Relaxed structures from a DFT study of Hf(NMe2)4 adsorbed on hydroxylated monoclinic HfO2(001), with 7.6 bridging OH per nm²

They can include metastable forms and reference structures, such as a clean host or a free molecule. Learned potentials proposed many of the starting structures, and made any amorphous part.

A slab (C8H40Hf33N4O72), relaxed in r2SCAN+rVV10 with the first 36 atoms held:
157
Lattice="10.179 0 0 0 10.3684 0 0 0 35" pbc="T T F"
H 3.292 1.962 5
H 8.381 1.962 5.001
H 3.289 7.146 5
H 8.379 7.145 5
O 3.831 1.323 5.473
O 8.92 1.323 5.473
O 3.829 6.508 5.472
O 8.919 6.507 5.472
H 0.565 0.193 5.641
H 5.654 0.192 5.641
H 0.564 5.377 5.64
H 5.653 5.374 5.643
O 4.339 3.885 5.775
O 9.429 3.885 5.775
O 4.34 9.069 5.774
O 9.429 9.069 5.774
O 1.188 0.791 6.1
O 6.277 0.791 6.099
O 1.187 5.975 6.099
O 6.276 5.973 6.1
Hf 2.993 4.966 6.691
Hf 8.083 4.966 6.691
Hf 2.994 10.15 6.691
Hf 8.083 10.15 6.691
Hf 5.069 2.405 6.925
Hf 10.159 2.406 6.925
Hf 5.069 7.59 6.924
Hf 10.158 7.59 6.924
O 1.733 3.438 7.218
O 6.823 3.437 7.218
O 1.733 8.621 7.218
O 6.823 8.621 7.218
O 3.591 1.225 8.029
O 8.681 1.225 8.029
O 3.591 6.409 8.028
O 8.681 6.409 8.028
O 4.036 3.884 8.305
O 9.122 3.887 8.312
O 4.043 9.073 8.303
O 9.118 9.073 8.326
O 5.907 1.645 8.837
O 0.803 1.656 8.848
O 0.81 6.838 8.841
O 5.903 6.834 8.831
Hf 2.465 2.768 9.196
Hf 7.555 2.771 9.205
Hf 2.466 7.96 9.195
Hf 7.543 7.964 9.21
Hf 4.704 5.395 9.643
Hf 4.715 0.209 9.656
Hf 9.783 0.222 9.667
Hf 9.785 5.406 9.652
O 1.302 4.27 9.925
O 6.395 4.257 9.936
O 1.308 9.471 9.912
O 6.41 9.46 9.96
O 3.143 1.324 10.588
O 8.208 1.335 10.634
O 3.133 6.508 10.588
O 8.217 6.524 10.596
O 3.633 9.016 10.847
O 3.621 3.837 10.862
O 8.716 3.838 10.881
O 8.711 9.042 10.923
O 0.337 6.062 11.542
O 5.461 6.074 11.503
O 0.347 0.883 11.554
O 5.459 0.891 11.553
Hf 2.039 4.935 11.8
Hf 7.157 4.951 11.817
Hf 2.055 10.123 11.796
Hf 7.166 10.149 11.872
Hf 4.298 7.561 12.232
Hf 4.277 2.394 12.254
Hf 9.372 2.401 12.292
Hf 9.363 7.584 12.284
O 0.898 8.621 12.53
O 0.875 3.469 12.593
O 5.951 3.512 12.621
O 5.994 8.654 12.575
O 2.71 1.268 13.142
O 2.715 6.443 13.14
O 7.804 6.442 13.17
O 7.796 1.295 13.27
O 3.168 3.928 13.422
O 3.188 9.101 13.38
O 8.264 3.947 13.452
O 8.283 9.151 13.581
O 4.989 1.786 14.243
O 5.023 6.872 14.192
O 10.1 6.953 14.249
O 10.076 1.799 14.29
Hf 1.696 2.745 14.535
Hf 6.744 2.768 14.508
Hf 1.704 7.917 14.458
Hf 6.672 8.053 14.549
Hf 3.802 0.166 14.728
Hf 3.74 5.385 14.755
Hf 8.82 5.457 14.776
Hf 8.898 0.287 14.949
O 0.535 9.577 15.079
O 0.499 4.448 15.247
O 5.46 9.476 15.201
O 5.546 4.408 15.328
H 1.115 10.158 15.608
O 2.466 1.285 15.69
H 1.114 5.069 15.688
H 6.179 5.05 15.7
O 2.421 6.479 15.699
O 7.551 6.62 15.754
O 7.327 1.293 15.863
O 7.983 3.868 15.921
O 2.914 3.845 15.999
O 2.874 9.018 15.966
H 3.421 8.303 16.307
O 7.916 9.168 16.292
H 3.474 3.158 16.37
H 8.37 8.35 16.542
H 9.589 2.816 16.918
H 7.839 3.697 16.857
H 5.326 9.648 16.86
N 9.633 0.712 17.198
H 1.003 2.149 17.287
H 5.414 2.733 17.365
C 10.111 2.071 17.508
H 1.423 10.365 17.5
H 0.182 9.122 17.599
Hf 7.538 0.486 17.835
H 6.362 7.79 17.835
C 0.403 10.162 17.839
N 5.487 9.711 17.885
H 4.127 0.959 18.004
H 6.125 4.143 18.149
H 4.611 7.798 18.166
C 5.843 3.089 18.306
C 5.56 8.318 18.352
C 4.367 0.04 18.538
H 3.468 9.785 18.54
H 10 2.309 18.576
N 6.973 2.274 18.701
H 8.942 8.061 18.694
H 0.377 10.276 18.93
H 5.045 3.084 19.064
H 5.759 8.297 19.423
N 7.979 9.74 19.543
H 4.634 0.29 19.567
H 8.047 3.851 19.62
C 8.633 8.454 19.663
C 7.632 2.859 19.855
H 7.959 7.708 20.113
H 8.455 2.23 20.2
H 9.529 8.497 20.302
H 6.936 2.99 20.698
H 6.826 0.64 20.777
C 7.418 10.095 20.835
H 6.76 9.298 21.22
H 8.2 10.247 21.596

The free adsorbate (C8H24HfN4), relaxed in r2SCAN+rVV10:
37
C8H24HfN4
Hf -0.007 -0.035 -0.015
C -2.823 0.485 -0.775
N -1.475 0.505 -1.309
C -1.435 0.982 -2.671
H -3.286 1.484 -0.789
H -3.48 -0.189 -1.344
H -2.825 0.142 0.266
H -2.029 0.345 -3.343
H -0.407 0.994 -3.038
H -1.839 2.003 -2.757
C -0.086 0.645 3.055
N -0.206 1.083 1.683
C -0.543 2.488 1.596
H -1.021 0.799 3.616
H 0.154 -0.42 3.102
H 0.705 1.192 3.591
H -0.667 2.795 0.552
H 0.237 3.126 2.04
H -1.484 2.716 2.119
C -1.12 -3.021 0.068
N -0.139 -2.017 0.404
C 0.97 -2.56 1.163
H -1.935 -2.579 -0.508
H -1.553 -3.486 0.966
H -0.683 -3.831 -0.536
H 1.712 -1.781 1.379
H 0.646 -2.981 2.127
H 1.492 -3.358 0.613
C 2.521 1.597 -0.774
N 1.782 0.36 -0.903
C 2.511 -0.621 -1.68
H 1.963 2.321 -0.174
H 3.495 1.443 -0.285
H 2.719 2.055 -1.755
H 1.947 -1.555 -1.75
H 2.7 -0.268 -2.704
H 3.489 -0.853 -1.232
